Relaxed structures: NaMn3O6

In NaMn3O6, one O atom in 18 (site 1 of 2) was replaced by F, P or S. All runs used one cell of 30 atoms, in which the atoms and the lattice relaxed.

NaMn3O6 (C2/m), spin-polarized, relaxed in r2SCAN+rVV10 (doubtful: the run may have ended in a false, metastable or unconverged electronic or spin state):
{"group": "C2/m", "cell": {"a": 4.883, "b": 8.452, "c": 5.789, "beta": 106.27}, "sites": [["Mn", "2d", 0, 0.5, 0.5], ["Mn", "4h", 0, 0.1678, 0.5], ["Na", "2a", 0, 0, 0], ["O", "4i", 0.2238, 0, 0.6792], ["O", "8j", 0.2279, 0.3345, 0.6799]]}

F substituting for O (site 1 of 2) in NaMn3O6 (C2/m), 1 in 18, spin-polarized, relaxed in r2SCAN (doubtful: the cells may differ in a second way, such as a distortion that only some of them made, so their differences needn't come from the stated change):
30
Lattice="0.687 -4.319 5.6639 0.687 4.319 5.6639 -7.4809 -4.319 -0.0077" pbc="T T T"
O -4.234 -1.417 1.822
O -6.742 -2.909 1.915
O -1.69 0 1.918
Mn -3.379 -2.894 2.754
Mn -5.885 -1.446 2.816
Mn -5.864 -4.319 2.861
Mn -0.911 -1.472 2.883
O -5.005 -5.774 3.785
O -2.576 -4.319 3.764
O -0.046 -2.953 3.798
O -5.005 -2.864 3.785
O -2.607 -1.445 3.79
F -0.102 0 4.274
Na -4.285 -4.319 5.633
Na -1.911 0 5.645
Na 0.629 -4.319 5.688
O -1.107 -1.325 7.424
O -3.398 0 7.419
O -1.107 1.326 7.424
O -5.994 -4.319 7.485
O -3.547 -2.902 7.486
O -6.055 -1.41 7.579
Mn -2.692 -1.425 8.418
Mn -0.23 0 8.417
Mn -2.698 -4.319 8.476
Mn -5.198 -2.873 8.48
Mn -0.224 -2.847 8.547
O -4.38 -4.319 9.436
O -1.92 -2.874 9.454
O 0.641 -1.366 9.462

F substituting for O (site 1 of 2) in NaMn3O6 (C2/m), 1 in 18, spin-polarized, relaxed in PBEsol:
30
Lattice="0.653 -4.2195 5.7156 0.653 4.2195 5.7156 -7.4128 -4.2195 0.0288" pbc="T T T"
O -6.734 -2.829 1.938
O -4.217 -1.392 1.868
O -1.714 0 1.927
Mn -5.793 -4.219 2.814
Mn -3.361 -2.812 2.832
Mn -0.952 -1.48 2.881
Mn -5.847 -1.413 2.883
Mn -3.378 0 2.875
O -4.977 -5.603 3.832
O -2.536 -4.219 3.832
O -4.977 -2.836 3.832
O -0.054 -2.832 3.872
O -2.564 -1.409 3.868
F -0.285 0 4.091
Na -4.233 -4.219 5.714
Na 0.561 -4.219 5.745
Na -1.91 0 5.724
O -3.354 0 7.486
O -5.997 -4.219 7.606
O -3.564 -2.828 7.584
O -1.062 -1.421 7.558
O -1.062 1.421 7.558
O -6.08 -1.39 7.653
Mn -2.708 -1.407 8.547
Mn -5.194 -2.807 8.599
Mn -0.299 -2.74 8.596
Mn -0.238 0 8.567
O -4.38 -4.219 9.574
O -1.911 -2.81 9.583
O 0.599 -1.388 9.588

F substituting for O (site 1 of 2) in NaMn3O6 (C2/m), 1 in 18, spin-polarized, relaxed in r2SCAN+rVV10 (doubtful: the cells may differ in a second way, such as a distortion that only some of them made, so their differences needn't come from the stated change):
30
Lattice="0.6923 -4.3081 5.5745 0.6923 4.3081 5.5745 -7.4619 -4.3081 -0.0169" pbc="T T T"
O -4.22 -1.415 1.772
O -6.717 -2.899 1.857
O -1.681 0 1.869
Mn -3.368 -2.885 2.707
Mn -5.847 -4.308 2.811
Mn -0.905 -1.469 2.836
Mn -5.867 -1.443 2.764
Mn -0.905 1.469 2.836
O -4.992 -5.763 3.738
O -2.566 -4.308 3.718
O -4.992 -2.854 3.738
O -2.598 -1.443 3.744
O -0.046 -2.944 3.753
F -0.088 0 4.223
Na -4.262 -4.308 5.537
Na -1.907 0 5.545
Na 0.654 -4.308 5.598
O -5.97 -4.308 7.341
O -3.527 -2.893 7.346
O -1.093 -1.323 7.285
O -3.384 0 7.284
O -1.093 1.323 7.285
O -6.025 -1.409 7.432
Mn -2.682 -4.308 8.337
Mn -5.175 -2.865 8.338
Mn -2.676 -1.423 8.282
Mn -0.22 0 8.28
O -4.362 -4.308 9.298
O -1.906 -2.865 9.318
O 0.647 -1.364 9.327

P substituting for O (site 1 of 2) in NaMn3O6 (C2/m), 1 in 18, spin-polarized, relaxed in PBEsol:
30
Lattice="0.3939 -4.2552 5.7849 0.3939 4.2552 5.7849 -7.3872 -4.2552 0.375" pbc="T T T"
O -4.356 -1.403 2.087
O -1.829 0 2.062
O -6.823 -2.865 2.321
Mn -3.465 -2.843 3.005
Mn -1.013 -1.439 3.014
Mn -1.013 1.439 3.014
Mn -5.913 -4.255 3.241
Mn -5.931 -1.415 3.185
O -0.134 -2.903 3.871
O -2.607 -4.255 3.953
O -2.647 -1.427 3.998
O -5.014 -5.69 4.121
O -5.014 -2.821 4.121
P -0.083 0 4.515
Na 0.134 -4.255 5.86
Na -4.475 -4.255 6.001
Na -2.608 0 5.959
O -1.532 -1.369 7.698
O -1.532 1.369 7.698
O -3.899 0 7.832
O -3.962 -2.852 7.872
O -6.377 -4.255 8.011
O -6.429 -1.39 8.106
Mn -0.636 0 8.634
Mn -3.078 -4.255 8.823
Mn -3.071 -1.412 8.79
Mn -5.537 -2.84 8.97
O 0.26 -1.353 9.656
O -2.253 -2.829 9.783
O -4.662 -4.255 9.89

P substituting for O (site 1 of 2) in NaMn3O6 (C2/m), 1 in 18, spin-polarized, relaxed in r2SCAN+rVV10:
30
Lattice="0.3628 -4.2734 5.6516 0.3628 4.2734 5.6516 -7.4172 -4.2734 0.4079" pbc="T T T"
O -4.403 -1.414 2.043
O -1.851 0 2.015
O -6.882 -2.889 2.303
Mn -3.507 -2.851 2.952
Mn -1.042 -1.449 2.956
Mn -1.042 1.449 2.956
Mn -5.955 -4.273 3.222
O -0.162 -2.921 3.794
O -2.638 -4.273 3.897
O -2.672 -1.453 3.938
O -5.041 -5.709 4.082
O -5.041 -2.838 4.082
P -0.102 0 4.481
Na 0.101 -4.273 5.732
Na -4.283 -4.273 5.833
Na -2.713 0 5.815
O -1.602 -1.373 7.503
O -1.602 1.373 7.503
O -4.04 -2.86 7.695
O -3.981 0 7.67
O -6.468 -4.273 7.84
O -6.519 -1.384 7.955
Mn -0.696 0 8.424
Mn -3.149 -4.273 8.642
Mn -3.144 -1.423 8.604
Mn -5.61 -5.685 8.797
Mn -5.61 -2.861 8.797
O 0.201 -1.352 9.446
O -2.309 -2.821 9.59
O -4.724 -4.273 9.719

S substituting for O (site 1 of 2) in NaMn3O6 (C2/m), 1 in 18, spin-polarized, relaxed in PBEsol:
30
Lattice="0.4561 -4.2385 5.7653 0.4561 4.2385 5.7653 -7.3595 -4.2385 0.2944" pbc="T T T"
O -4.297 -1.399 2.025
O -1.794 0 2.01
O -6.756 -2.852 2.209
Mn -3.423 -2.821 2.978
Mn -0.988 -1.448 2.968
Mn -5.845 -4.238 3.143
Mn -5.879 -1.412 3.107
O -2.578 -4.238 3.922
O -0.113 -2.888 3.865
O -2.613 -1.418 3.968
O -4.978 -5.666 4.063
O -4.978 -2.811 4.063
S -0.077 0 4.45
Na 0.268 -4.238 5.823
Na -4.443 -4.238 5.939
Na -2.499 0 5.913
O -1.397 -1.403 7.668
O -1.397 1.403 7.668
O -3.841 -2.839 7.79
O -3.821 0 7.778
O -6.253 -4.238 7.897
O -6.299 -1.387 7.974
Mn -0.526 0 8.612
Mn -0.532 -2.79 8.733
Mn -2.967 -1.417 8.743
Mn -2.973 -4.238 8.753
Mn -5.423 -2.826 8.872
O 0.343 -1.35 9.63
O -2.157 -2.821 9.733
O -4.565 -4.238 9.815

S substituting for O (site 1 of 2) in NaMn3O6 (C2/m), 1 in 18, spin-polarized, relaxed in r2SCAN+rVV10:
30
Lattice="0.4756 -4.2535 5.6416 0.4756 4.2535 5.6416 -7.3949 -4.2535 0.2658" pbc="T T T"
O -4.313 -1.403 1.944
O -1.816 0 1.929
O -6.77 -2.853 2.134
Mn -3.431 -2.833 2.894
Mn -0.981 -1.423 2.915
Mn -0.981 1.423 2.915
Mn -5.866 -4.254 3.076
O -0.109 -2.906 3.796
O -2.592 -4.254 3.852
O -2.63 -1.42 3.884
O -4.998 -5.693 3.971
O -4.998 -2.814 3.971
S -0.071 0 4.406
Na 0.328 -4.254 5.696
Na -4.424 -4.254 5.782
Na -2.474 0 5.77
O -1.383 -1.406 7.487
O -1.383 1.406 7.487
O -3.838 -2.85 7.586
O -3.805 0 7.579
O -6.249 -4.254 7.69
O -6.294 -1.401 7.776
Mn -0.505 0 8.426
Mn -2.961 -4.254 8.537
Mn -2.955 -1.421 8.536
Mn -5.432 -5.674 8.661
Mn -5.432 -2.833 8.661
O 0.366 -1.348 9.437
O -2.154 -2.833 9.526
O -4.571 -4.254 9.596
